Relaxed structures: amorphous Ge64Si21Ti9Bi6 oxide

A learned potential made each cell by melting and quenching, and DFT then relaxed it at 0 K.

A cell of the glass, with its volume free (Bi2Ge22O67Si7Ti3), relaxed in r2SCAN+rVV10:
101
Lattice="11.7362 0 0 0 11.7362 0 0 0 11.7362" pbc="T T T"
Ge 5.339 3.065 0.094
Bi 0.301 4.932 0.074
Ge 10.281 1.801 0.206
O 10.491 3.499 0.164
O 7.078 3.135 0.444
O 9.734 9.505 0.435
O 6.649 0.312 0.64
O 0.066 1.014 0.644
O 0.89 9.925 0.685
O 6.463 6.661 0.765
Ge 6.793 10.469 1.318
O 1.76 4.066 1.372
O 9.144 1.311 1.515
Ge 11.141 9.47 1.479
O 5.056 2.236 1.65
Ti 6.816 1.76 1.721
O 11.213 7.875 2.146
O 5.417 9.986 2.305
Ge 6.579 6.576 2.498
O 8.156 10.494 2.453
O 10.87 10.728 2.644
Ge 9.41 11.692 2.689
O 7.968 5.553 2.784
O 2.209 7.368 2.937
O 0.053 5.428 3.044
O 5.013 6.028 3.043
Ge 1.372 4.202 3.054
Ge 0.496 7.091 3.315
O 6.959 8.102 3.292
O 7.037 1.088 3.449
O 0.521 2.769 3.588
Si 5.807 9.209 3.689
Ti 3.498 6.575 3.923
O 9.77 0.838 4.135
O 9.409 3.689 4.053
O 2.624 4.944 4.053
Si 8.39 4.924 4.212
O 4.591 8.358 4.348
Ti 10.659 2.402 4.367
O 6.364 10.296 4.78
Ge 6.396 0.325 4.884
O 6.968 4.424 4.866
O 0.181 7.541 4.975
O 4.817 1.022 5.108
O 9.03 6.046 5.214
O 2.931 7.161 5.763
O 11.138 2.236 6.07
O 3.249 3.048 6.214
Ge 1.382 7.942 6.185
O 1.572 9.663 6.181
O 7.388 0.707 6.271
O 2.394 0.351 6.375
Ge 3.771 1.411 6.441
Ge 6.433 4.572 6.516
O 4.81 5.339 6.506
Bi 4.833 8.159 6.669
O 4.154 10.127 6.734
Si 9.234 5.851 6.818
O 10.496 4.82 6.991
Si 2.619 10.597 6.993
O 6.224 2.97 7.149
Ge 3.356 4.452 7.224
O 1.639 4.922 7.279
O 7.732 5.415 7.371
Si 7.329 1.798 7.467
Ge 10.396 1.978 7.606
O 8.748 2.556 7.623
O 9.639 7.208 7.632
O 0.763 7.578 7.756
O 10.303 0.302 8.036
O 4.311 1.241 8.082
Ge 0.14 4.469 8.092
O 3.461 7.745 8.235
Ge 11.075 7.226 8.647
O 2.33 10.584 8.594
O 11.499 2.859 8.664
O 6.845 1.08 8.837
O 3.972 4.395 8.853
Si 5.301 0.992 9.334
O 11.436 5.635 9.353
O 9.09 10.319 9.579
Si 10.139 11.567 9.579
Ge 3.787 7.687 9.928
O 4.959 11.226 9.861
O 5.547 7.44 9.974
O 10.96 8.228 10.042
Ge 3.307 10.691 10.036
O 11.578 11.074 10.124
O 4.938 2.098 10.44
O 1.595 3.975 10.377
Ge 3.174 4.705 10.392
O 8.318 7.571 10.434
O 9.626 1.098 10.471
O 2.818 6.423 10.647
Ge 9.43 8.917 10.562
O 3.395 9.133 10.822
O 2.47 0.08 11.091
Ge 6.742 7.753 11.195
Ge 0.833 11.437 11.52
O 4.407 4.506 11.62
O 6.906 9.429 11.671

A cell of the glass, with its volume free (Bi2Ge21O65Si7Ti3), relaxed in r2SCAN+rVV10:
98
Lattice="11.3955 0 0 0 11.3955 0 0 0 11.3955" pbc="T T T"
O 6.925 2.681 0.026
Ge 1.33 3.68 0.23
Ge 8.564 3.2 0.292
O 8.483 4.933 0.324
Si 6.157 1.359 0.562
O 7.845 9.303 0.726
Ge 8.381 10.949 0.893
Ge 3.21 1.085 1.005
O 2.054 2.367 1.066
O 4.756 1.863 1.17
O 10.296 6.674 1.159
O 0.15 4.337 1.273
O 3.84 6.552 1.358
O 7.086 0.542 1.603
O 9.446 2.502 1.653
O 5.249 8.776 2.098
O 9.634 11.11 2.053
Ti 7.046 8.49 2.151
Ge 11.219 5.74 2.347
O 2.942 0.123 2.418
O 0.242 9.518 2.545
O 1.342 6.624 2.647
O 7.377 6.78 2.703
Ge 3.993 7.721 2.67
O 8.006 4.208 3.052
Si 10.772 10.78 3.104
O 0.292 0.724 3.2
Ge 9.483 3.309 3.25
O 2.683 8.753 3.312
Ge 0.869 8.149 3.429
O 7.556 9.592 3.445
O 10.623 4.617 3.599
Ge 1.956 0.783 3.715
O 10.584 7.242 3.699
Si 7.469 5.555 3.759
O 2.269 2.477 3.981
O 6.009 5.032 4.202
O 4.42 7.245 4.354
O 10.211 10.444 4.615
O 9.516 2.313 4.684
O 3.224 4.787 4.719
O 5.029 10.426 4.663
Ti 6.791 10.509 4.837
Ge 4.687 5.658 5.098
O 8.372 6.039 5.054
O 2.258 11.238 5.13
Si 2.585 3.403 5.248
O 0.962 8.593 5.183
O 7.302 0.781 5.323
Ge 9.935 6.766 5.27
Bi 3.317 9.46 5.402
Ge 10.964 9.496 5.878
Ge 8.324 2.045 5.984
O 1.263 3.7 6.13
O 11.153 5.887 6.143
O 7.175 9.376 6.206
O 3.634 2.65 6.26
O 7.485 3.532 6.345
O 9.811 8.228 6.284
O 5.026 5.659 6.792
Si 0.443 4.756 7.03
O 0.376 10.511 7.005
O 9.049 1.444 7.47
O 10.688 3.896 7.795
Ge 7.699 9.57 7.833
Ge 3.325 2.091 7.882
Bi 6.138 4.157 7.852
O 2.056 0.934 8.027
O 1.468 5.472 8.113
O 9.325 10.063 8.234
O 4.913 1.476 8.294
Si 0.925 11.193 8.357
O 7.053 11.167 8.369
O 6.843 8.4 8.767
O 3.412 3.532 8.893
O 7.321 5.566 8.866
O 4.369 10.143 8.9
Ti 9.305 0.392 8.958
Ge 5.514 0.055 9.103
O 11.102 0.483 9.153
O 1.603 9.964 9.199
Ge 2.675 5.076 9.312
Ge 10.605 3.794 9.516
O 3.904 6.33 9.535
Ge 7.186 7.029 9.784
O 9.283 2.794 10.09
O 0.692 3.061 10.099
Ge 3.08 10.023 10.113
O 10.568 5.421 10.156
O 8.736 7.272 10.542
O 8.758 0.219 10.725
O 5.816 0.293 10.78
O 3.005 0.181 10.92
O 2.325 4.994 11.025
Ge 4.24 7.111 11.107
O 5.996 7.161 11.094
O 3.337 8.638 11.12
Si 9.551 6.076 11.255

A cell of the glass, with its volume free (Bi2Ge21O65Si7Ti3), relaxed in r2SCAN+rVV10:
98
Lattice="11.7838 0 0 0 11.7838 0 0 0 11.7838" pbc="T T T"
Ge 8.67 7.855 0.085
Bi 0.994 8.093 0.126
Ge 3.198 2.081 0.185
O 1.964 3.319 0.17
Si 10.426 5.368 0.157
O 4.797 4.6 0.324
Ge 3.948 6.224 0.417
O 3.18 8.131 0.538
O 9.333 9.208 0.984
O 7.65 6.873 1.115
O 4.235 2.161 1.593
O 10.553 5.541 1.758
Ge 3.89 8.97 1.903
O 5.574 8.53 2.009
O 3.879 10.718 2.001
O 4.013 6.103 2.188
O 1.337 6.479 2.494
Ge 6.86 7.498 2.553
Ti 9.404 9.452 2.791
Ge 11.755 5.511 2.993
Si 4.235 2.455 3.194
O 2.826 8.419 3.205
O 6.376 10.922 3.213
O 0.416 3.864 3.312
O 11.014 8.807 3.316
O 8.086 8.418 3.408
Ge 2.887 6.535 3.477
Ge 4.677 11.224 3.499
O 2.698 2.676 3.626
O 6.316 6.253 3.571
O 9.118 11.058 3.587
O 5.183 3.657 3.702
O 4.665 1.102 3.962
Si 1.69 3.706 4.309
Ge 7.598 11.528 4.301
O 7.573 1.485 4.369
O 7.93 4.172 4.413
Ge 6.286 4.784 4.464
O 2.445 5.125 4.538
O 11.214 6.205 4.496
Ge 11.382 7.942 4.782
O 3.89 10.339 4.781
O 10.284 2.369 4.926
O 3.836 7.207 4.988
Ge 8.554 2.691 5.118
O 1.189 8.405 5.281
Ti 2.968 8.84 5.273
O 1.181 3.118 5.757
O 10.027 8.05 5.91
O 7.223 10.943 5.874
O 5.7 5.34 6.03
Ge 11.495 2.245 6.205
O 6.019 8.535 6.189
O 0.056 0.574 6.561
O 9.696 5.055 6.717
Ti 5.009 6.977 6.669
O 8.332 2.829 6.859
Si 6.567 9.884 6.911
Ge 9.989 6.723 7.086
O 3.415 8.822 7.093
O 2.656 11.527 7.239
Si 9.452 3.728 7.634
O 3.554 6.224 7.579
O 0.46 9.769 7.552
O 10.88 2.943 7.684
O 5.383 10.673 7.736
Ge 0.964 11.434 7.732
Bi 3.363 4.243 7.908
O 11.554 6.941 7.857
O 7.78 9.733 7.985
Ge 3.711 10.321 8.001
O 8.687 7.053 8.186
O 5.941 7.214 8.311
Ge 0.006 8.492 8.674
Ge 8.618 8.617 8.965
O 8.959 3.986 9.121
O 5.093 4.647 9.342
O 0.887 0.133 9.423
O 1.927 4.265 9.427
O 10.266 9.092 9.367
Ge 5.861 6.305 9.737
O 3.304 10.372 9.72
O 1.234 8.141 9.829
O 7.383 5.694 10.359
Si 8.15 4.274 10.471
O 7.778 8.46 10.499
O 4.29 2.272 10.578
Ge 1.962 11.136 10.613
O 7.034 3.128 10.792
Ge 5.363 3.612 10.812
Si 1.573 4.556 10.967
O 5.001 7.053 11.034
O 0.005 4.911 11.212
O 10.041 6.851 11.347
O 2.346 5.904 11.489
O 9.232 4.327 11.662
O 2.503 0.539 11.771
O 1.103 10.163 11.756

A cell of the glass, with its volume free (Bi2Ge22O67Si7Ti3), relaxed in r2SCAN+rVV10:
101
Lattice="11.607 0 0 0 11.607 0 0 0 11.607" pbc="T T T"
O 1.26 2.279 0.047
Si 6.406 11.33 0.106
O 7.803 3.905 0.265
O 10.717 7.207 0.41
Ge 7.34 2.316 0.873
O 7.584 10.591 0.88
O 5.076 0.113 1.015
Si 4.518 1.656 1.029
O 10.1 9.777 1.114
O 1.451 11.133 1.088
Ge 1.583 1.216 1.434
Ge 1.823 9.433 1.402
Ge 9.118 11.306 1.438
O 5.72 2.595 1.631
O 8.5 1.467 1.803
Ge 10.66 8.293 1.798
O 3.453 9.274 1.925
O 3.209 1.653 2.013
Bi 5.482 5.956 2.295
O 0.701 8.529 2.403
O 5.951 8.004 2.479
O 0.429 1.44 2.725
O 9.76 7.391 2.971
Ge 4.38 8.438 3.205
O 9.383 11.172 3.204
O 3.869 6.752 3.446
O 6.774 11.241 3.647
O 6.694 5.124 3.791
Bi 4.793 0.011 4.135
Si 8.211 0.078 4.212
Ge 0.647 0.661 4.285
O 1.012 10.528 4.283
O 8.181 1.703 4.498
O 4.35 9.597 4.506
Si 9.928 7.274 4.579
O 10.687 3.401 4.92
O 11.085 6.177 4.936
O 2.02 1.47 5.034
O 10.419 8.719 5.136
O 8.476 6.891 5.183
O 10.845 0.836 5.297
Ge 7.425 5.495 5.307
Ge 9.176 2.711 5.464
Ge 0.349 9.437 5.53
O 8.55 10.985 5.673
Ge 11.413 4.729 5.82
O 8.319 4.142 5.967
O 1.463 4.199 5.996
O 1.416 8.135 5.995
O 5.58 0.387 6.077
O 6.347 9.207 6.362
Ti 2.079 2.563 6.519
O 3.88 2.603 6.599
O 6.218 5.654 6.586
Ge 7.557 10.347 6.924
O 0.096 10.467 6.932
O 9.424 1.887 7.047
O 4.074 7.681 6.994
Ti 11.057 0.521 7.119
Ge 5.168 1.601 7.244
O 0.815 1.576 7.451
O 10.836 4.856 7.467
Ti 2.33 7.669 7.491
Si 5.303 8.604 7.472
O 6.413 2.825 7.61
Ge 6.012 4.546 7.921
O 8.762 6.47 7.886
O 7.217 0.16 8.04
O 8.547 9.332 7.964
O 4.597 9.921 8.082
O 2.088 6.026 8.324
Ge 8.475 1.302 8.43
O 4.404 4.84 8.465
Si 10.093 5.782 8.548
O 6.202 7.787 8.576
O 1.99 8.972 8.649
Ge 7.946 7.833 8.666
O 9.913 0.245 8.785
O 4.556 1.01 8.77
O 2.307 3.258 8.869
Si 2.908 4.844 9.029
O 11.029 6.955 9.169
O 6.917 4.92 9.376
Ge 4.644 11 9.414
O 8.544 2.447 9.671
O 9.693 4.898 9.865
O 0.741 11.424 9.881
O 10.735 9.445 9.958
Ge 1.772 9.993 10.053
Ge 8.206 4.078 10.179
O 8.5 7.757 10.328
Ge 10.659 11.143 10.286
O 5.986 10.488 10.403
O 3.257 10.837 10.429
Ge 10.264 7.859 10.486
Ge 2.535 2.979 10.665
O 2.829 4.747 10.693
O 6.851 1.211 11.173
O 4.018 2.198 11.181
O 1.545 8.847 11.365
O 9.968 0.426 11.585

A cell of the glass, with its volume free (Bi2Ge21O65Si7Ti3), relaxed in r2SCAN+rVV10:
98
Lattice="11.4733 0 0 0 11.4733 0 0 0 11.4733" pbc="T T T"
O 5.532 5.049 0.238
O 2.172 2.508 0.409
O 7.24 0.917 0.631
O 1.332 7.723 0.942
Si 7.818 2.378 1.045
O 7.276 7.641 1.014
Ge 7.8 10.796 0.984
Ge 8.813 6.726 1.054
Si 11.049 10.963 1.242
O 0.336 0.901 1.484
O 9.454 10.958 1.451
Ge 6.549 4.76 1.648
Si 1.761 1.605 1.769
O 6.567 3.035 1.879
O 8.209 5.287 1.887
Bi 2.906 4.343 1.952
O 9.941 7.683 2.011
O 9.054 2.265 2.112
Ge 0.139 8.179 2.138
O 2.913 0.515 2.209
O 0.208 9.906 2.284
O 6.864 10.082 2.289
O 1.022 5.256 2.376
Ge 6.617 8.354 2.475
O 4.927 7.969 2.802
O 1.869 2.762 2.895
O 5.702 5.248 3.141
Si 3.472 0.482 3.747
O 0.808 7.758 3.696
Ge 9.07 1.984 3.817
O 3.096 5.888 3.813
O 7.419 7.567 3.815
O 4.722 1.5 3.932
Ge 1.307 6.101 3.859
O 10.087 0.573 3.998
Ge 4.295 7.131 4.219
O 4.032 10.509 4.216
O 7.488 1.788 4.56
O 2.22 0.846 4.733
O 9.144 9.522 4.707
O 9.864 3.241 4.753
Ge 6.158 5.013 4.861
O 9.872 6.812 4.962
Ge 8.55 7.931 5.078
O 3.298 8.216 5.145
Ge 5.86 1.946 5.181
Ge 10.064 10.868 5.274
O 7.791 4.972 5.437
O 0.691 5.533 5.374
O 5.37 3.606 5.484
O 5.335 6.439 5.463
Si 3.909 9.65 5.589
O 0.227 10.454 5.708
Ge 9.06 3.973 6.123
Si 10.89 6.247 6.089
Ge 1.596 11.467 6.107
O 5.403 9.438 6.184
O 9.204 0.088 6.628
O 7.703 7.697 6.591
O 2.876 10.369 6.627
O 5.841 1.226 6.764
O 10.127 5.094 6.947
O 11.351 7.451 7.044
O 1.124 1.193 7.292
O 8.768 2.85 7.433
Ge 6.427 8.621 7.353
O 2.768 7.522 7.929
Ti 9.039 1.135 8.041
O 3.532 1.673 8.207
O 7.405 9.789 8.191
Ti 1.052 8.045 8.259
Ti 5.292 1.479 8.53
Si 1.985 1.694 8.6
O 0.634 9.783 8.604
O 5.503 7.926 8.658
O 7.551 0.868 9.038
Ge 4.054 7.027 9.024
O 1.535 3.172 9.118
O 4.43 5.327 9.099
O 10.383 0.659 9.156
O 7.298 5.284 9.392
O 5.227 11.326 9.448
Ge 6.875 10.76 9.53
O 5.612 2.916 9.577
O 0.678 7.041 9.712
Ge 0.23 11.095 9.668
O 1.644 0.64 9.805
Bi 9.293 4.526 9.93
Ge 5.828 4.625 9.958
O 3.378 7.453 10.614
Ge 1.134 3.522 10.795
O 7.564 9.978 10.926
O 9.546 6.326 11.038
Ge 1.795 6.807 11.034
O 8.128 3.294 11.245
O 10.973 3.557 11.176
O 11.336 10.408 11.212
O 2.022 5.05 11.279

A cell of the glass, with its volume free (Bi2Ge21O65Si7Ti3), relaxed in r2SCAN+rVV10:
98
Lattice="11.4881 0 0 0 11.4881 0 0 0 11.4881" pbc="T T T"
O 2.501 1.126 0.365
O 3.077 3.967 0.631
Ge 7.955 7.888 0.631
O 5.668 4.365 0.905
O 9.688 7.986 0.858
Si 4.148 9.265 1.002
O 9.803 1.81 1.058
O 2.763 8.455 1.278
Si 4.354 3.696 1.581
O 7.163 6.526 1.622
O 4.228 10.763 1.641
O 1.271 10.793 1.667
Ge 3.472 0.83 1.812
O 4.652 2.115 1.759
O 10.149 10.688 1.85
O 5.22 8.431 1.875
O 7.777 9.218 1.918
Ge 10.03 8.995 2.29
Ge 1.612 9.201 2.344
Ge 9.53 0.727 2.403
O 0.166 8.312 2.56
O 7.808 0.63 2.717
O 4.04 4.413 3.004
Ge 6.405 9.032 2.99
Ge 7.325 6.269 3.41
O 2.898 0.959 3.472
O 10.231 1.524 3.782
O 8.993 6.158 3.937
O 9.402 8.877 3.926
O 2.466 9.531 3.859
O 6.426 4.888 3.974
O 5.982 10.397 4.016
O 6.564 7.699 4.116
Ge 7.165 0.204 4.275
Si 4.857 4.68 4.369
Ge 2.443 11.15 4.566
O 6.437 1.605 4.935
Ge 9.629 7.482 4.977
O 0.787 11.458 5.024
Ge 11.273 1.383 5.163
O 4.288 5.989 5.162
O 0.534 2.961 5.316
O 8.377 10.995 5.31
O 4.6 3.468 5.418
O 11.208 7.424 5.653
O 3.509 10.971 5.936
O 8.387 7.574 6.236
Ge 5.727 2.441 6.269
Bi 4.392 9.109 6.343
O 2.653 7.602 6.378
O 2.142 5.026 6.468
Si 3.336 6.1 6.465
O 10.359 1.097 6.647
Ge 1.25 3.559 6.793
Ge 9.097 11.406 6.843
O 6.869 3.532 7.021
O 2.169 2.238 7.423
O 5 1.47 7.494
O 9.577 9.869 7.538
Bi 0.72 7.765 7.57
Ge 8.447 8.505 7.7
O 7.847 0.644 7.808
O 4.224 6.136 7.844
O 1.52 9.682 7.83
O 0.039 4.129 7.913
O 6.806 8.917 8.104
O 4.229 9.41 8.446
Ti 3.45 1.5 8.47
O 8.659 4.767 8.555
Ge 7.231 3.755 8.703
O 9.459 7.577 8.837
Si 2.609 9.722 9.091
O 2.946 11.417 9.075
O 2.477 7.881 9.312
Si 7.501 0.752 9.396
Ge 3.564 6.537 9.463
Ge 11.238 3.869 9.617
Ge 9.201 6.039 9.626
O 7.17 2.311 9.675
O 6.158 4.747 9.659
Ti 5.895 9.513 9.729
O 6.248 11.278 9.745
O 3.62 2.748 9.792
O 2.538 5.177 9.817
O 9.983 2.681 9.859
O 10.741 5.459 10.212
O 8.741 0.271 10.327
O 1.078 3.225 10.533
O 0.002 0.365 10.619
Si 2.621 3.741 10.589
O 1.848 9.853 10.578
O 4.809 6.694 10.702
O 7.121 8.734 10.825
Ge 10.05 1.275 10.903
O 8.013 6.306 10.899
O 4.504 9.375 10.932
Ti 6.178 5.611 11.216
Ge 1.407 11.28 11.451
